Relaxed structures: In0.1875Ga0.8125Sb/AlAs0.125Sb0.875 on In0.1875Ga0.8125Sb(001)

Each layer is strained to the substrate's lattice, and an alloy is one quasirandom cell.

A superlattice of the two layers (Al24As4Ga20In4Sb44), relaxed in r2SCAN:
96
Lattice="8.7497 0 0 0 8.7497 0 0 0 36.6309" pbc="T T T"
Ga 4.369 0.099 0.704
Ga 4.344 4.275 0.664
In 8.747 0.009 0.843
Ga 0.031 4.36 0.787
Sb 6.517 4.351 2.234
Sb 2.233 4.348 2.289
Sb 2.322 0.024 2.372
Sb 6.421 0.025 2.365
Ga 6.499 2.219 3.844
Ga 2.273 6.543 3.818
Ga 6.473 6.533 3.797
Ga 2.248 2.205 3.868
Sb 8.744 6.559 5.199
Sb 8.743 2.192 5.258
Sb 4.379 2.206 5.467
Sb 4.378 6.545 5.454
Ga 4.375 4.378 6.989
In 8.748 4.391 6.961
Ga 4.377 8.748 6.989
In 8.746 8.734 6.955
Sb 2.284 4.38 8.586
Sb 6.464 4.38 8.585
Sb 2.27 8.746 8.608
Sb 6.479 8.746 8.607
Ga 2.24 2.206 10.114
Ga 6.51 2.203 10.108
Ga 2.242 6.546 10.12
Ga 6.508 6.548 10.114
Sb 8.745 2.277 11.549
Sb 8.745 6.474 11.55
Sb 4.38 2.191 11.71
Sb 4.38 6.56 11.711
In 8.749 0 13.161
Ga 4.389 4.378 13.24
Ga 8.738 4.376 13.172
Ga 4.377 8.747 13.228
Sb 2.171 4.38 14.713
Sb 6.581 4.379 14.771
Sb 2.256 8.745 14.793
Sb 6.495 8.746 14.803
Ga 2.198 2.207 16.251
Ga 6.555 2.178 16.303
Ga 2.185 6.543 16.273
Ga 6.565 6.571 16.322
Sb 0.028 2.165 17.79
Sb 4.351 2.187 17.804
Sb 0.025 6.583 17.844
Sb 4.351 6.566 17.811
Al 0.01 4.347 19.316
Al 4.367 4.374 19.307
Al 0.12 0.029 19.404
Al 4.263 0.004 19.361
As 2.214 0.028 20.832
Sb 6.544 0.024 20.802
Sb 6.549 4.347 20.83
Sb 2.201 4.357 20.844
Al 2.198 6.674 22.222
Al 2.288 2.089 22.313
Al 6.558 6.572 22.297
Al 6.449 2.173 22.39
Sb 0.011 2.168 23.777
As 4.353 2.165 23.786
Sb 0.021 6.581 23.781
Sb 4.359 6.576 23.792
Al 4.374 0.103 25.233
Al 4.36 4.264 25.213
Al 8.749 0.006 25.32
Al 0.014 4.369 25.295
Sb 2.206 0.015 26.803
Sb 6.542 0.016 26.805
Sb 2.208 4.356 26.805
Sb 6.543 4.357 26.809
Al 2.187 2.183 28.347
Al 2.202 6.564 28.323
Al 6.549 6.581 28.347
Al 6.566 2.168 28.372
Sb 0.019 2.166 29.895
Sb 4.36 2.156 29.885
Sb 0.018 6.583 29.892
Sb 4.359 6.595 29.882
Al 4.369 4.376 31.346
Al 0.007 4.361 31.404
Al 0.112 0.016 31.491
Al 4.273 0.001 31.477
As 2.206 0.023 32.923
Sb 6.555 0.017 32.922
Sb 2.222 4.362 32.902
Sb 6.528 4.351 32.895
Al 2.205 6.662 34.301
Al 2.299 2.101 34.388
Al 6.551 6.55 34.394
Al 6.435 2.192 34.479
Sb 0.015 2.25 35.824
Sb 0.028 6.496 35.844
As 4.345 2.164 35.87
Sb 4.352 6.583 35.887
